Computed properties of Rb2CuAuI2Br4 (Fmmm)

This crystal was derived from Cs2CuAuI6 (I4/mmm; itself a constructed crystal) by replacing Cs by Rb, then replacing 66.7% of the I by Br in an ordered pattern.

We optimised the atoms and lattice with plane-wave HSE06 in VASP, keeping the symmetry. For comparison we relaxed it with r2SCAN (VASP) and the machine-learned potential PET-OMat-S.

Computing times, on virtual CPUs of a shared Intel Xeon server
Method | k-points | One run
HSE06 (VASP) | 2×2×2 | not given
r2SCAN (VASP) | 4×4×4 | not given
TPSS (VASP) | 4×4×4 | not given
PBE0 (Quantum ESPRESSO) | 2×2×2 | 8.6 min on 16 CPUs
PET-OMat-S | n/a | under 1 s on 1 CPU
One run is the wall time to compute the 10-atom cell from scratch, at fixed geometry with those k-points, plus any analysis of its bands, orbitals and charges, which differs between methods. Semilocal runs correct the energies, forces and stresses of HSE06 (VASP) for a coarse k-mesh, and a single run's time leaves them out.

A machine-learned potential finds that this structure, once disturbed, distorts and gains at least 11 meV per atom. Spin-orbit coupling is left out of the properties listed below, though the crystal holds I. The formation energy's elemental references include the Br2 molecule and the I2 molecule. The HSE06 k-mesh is coarse, which can put its gap about 0.05 eV off.

The crystal is orthorhombic (Fmmm). Its primitive cell in POSCAR format:
Rb2CuAuI2Br4
1.0
-3.9134 3.9134 5.746
3.9134 -3.9134 5.746
4.0418 4.0418 -5.746
Cu Br I Rb Au
1 4 2 2 1
Direct
0 0 0
0.1987 0.1987 0
0.8013 0.8013 0
0.2779 0.7221 0
0.7221 0.2779 0
0.2679 0.2679 0.5358
0.7321 0.7321 0.4642
0.75 0.25 0.5
0.25 0.75 0.5
0.5 0.5 0

Method | Band gap (eV) | Formation energy (eV/atom) | Volume per atom (Å³) | Harmonic-mean electron mass (m_e)
HSE06 | 1.29 | −0.970 | 36.35 | n/a
r2SCAN | 0.56 | −1.080 | 34.52 | 0.295
PET-OMat-S | n/a | −0.950 | 36.63 | n/a

In HSE06 the gap is nearly direct. PBE0 typically makes a semiconductor's gap 0.5 eV too wide. The hybrid PBE0 in the program Quantum ESPRESSO disagrees on the band gap, giving 1.92 eV. LDA in the program GPAW disagrees on the harmonic-mean electron mass, giving 0.456 m_e.

At 0 K, PET-OMat-S finds a vibration that is very soft or unstable.